Relaxed crystal structures

BaCdGeTe4 (Ama2), relaxed in r2SCAN:
{"group": "Ama2", "cell": {"a": 12.228, "b": 12.003, "c": 7.176}, "sites": [["Ba", "4a", 0, 0, 0], ["Cd", "4b", 0.25, 0.1503, 0.4181], ["Ge", "4b", 0.25, 0.2763, 0.9885], ["Te", "4b", 0.25, 0.0917, 0.7937], ["Te", "4b", 0.25, 0.4316, 0.7413], ["Te", "8c", 0.0809, 0.2635, 0.21]]}

Na2MgGeTe4 (I-42m), relaxed in r2SCAN:
{"group": "I-42m", "cell": {"a": 8.254, "c": 7.07}, "sites": [["Na", "4c", 0, 0.5, 0], ["Mg", "2a", 0, 0, 0], ["Ge", "2b", 0, 0, 0.5], ["Te", "8i", 0.1766, 0.1766, 0.2742]]}

Cu2HgGeTe4 (I-42m), relaxed in r2SCAN:
{"group": "I-42m", "cell": {"a": 6.187, "c": 11.986}, "sites": [["Cu", "4d", 0, 0.5, 0.25], ["Hg", "2a", 0, 0, 0], ["Ge", "2b", 0, 0, 0.5], ["Te", "8i", 0.2354, 0.2354, 0.3619]]}

Cu2HgGeTe4 (I-42m), relaxed in r2SCANh:
{"group": "I-42m", "cell": {"a": 6.17, "c": 11.985}, "sites": [["Cu", "4d", 0, 0.5, 0.25], ["Hg", "2a", 0, 0, 0], ["Ge", "2b", 0, 0, 0.5], ["Te", "8i", 0.2345, 0.2345, 0.3633]]}

Tl2Cu2GeTe4 (Fmm2), relaxed in r2SCAN:
{"group": "Fmm2", "cell": {"a": 11.675, "b": 12.299, "c": 7.076}, "sites": [["Tl", "8b", 0.25, 0.25, 0], ["Cu", "8d", 0.1141, 0, 0.0778], ["Ge", "4a", 0, 0, 0.4995], ["Te", "8c", 0, 0.1607, 0.2518], ["Te", "8d", 0.1762, 0, 0.7298]]}

Tl2Cu2GeTe4 (Ibam), relaxed in r2SCAN:
{"group": "Ibam", "cell": {"a": 5.505, "b": 12.771, "c": 14.929}, "sites": [["Tl", "8j", 0.2646, 0.3785, 0], ["Cu", "8g", 0, 0.2591, 0.25], ["Ge", "4a", 0, 0, 0.25], ["Te", "16k", 0.2419, 0.1252, 0.1434]]}

AlGeTe (R-3m), relaxed in r2SCAN:
{"group": "R-3m", "cell": {"a": 4.073, "c": 36.441}, "sites": [["Al", "6c", 0, 0, 0.2546], ["Ge", "6c", 0, 0, 0.322], ["Te", "6c", 0, 0, 0.1132]]}
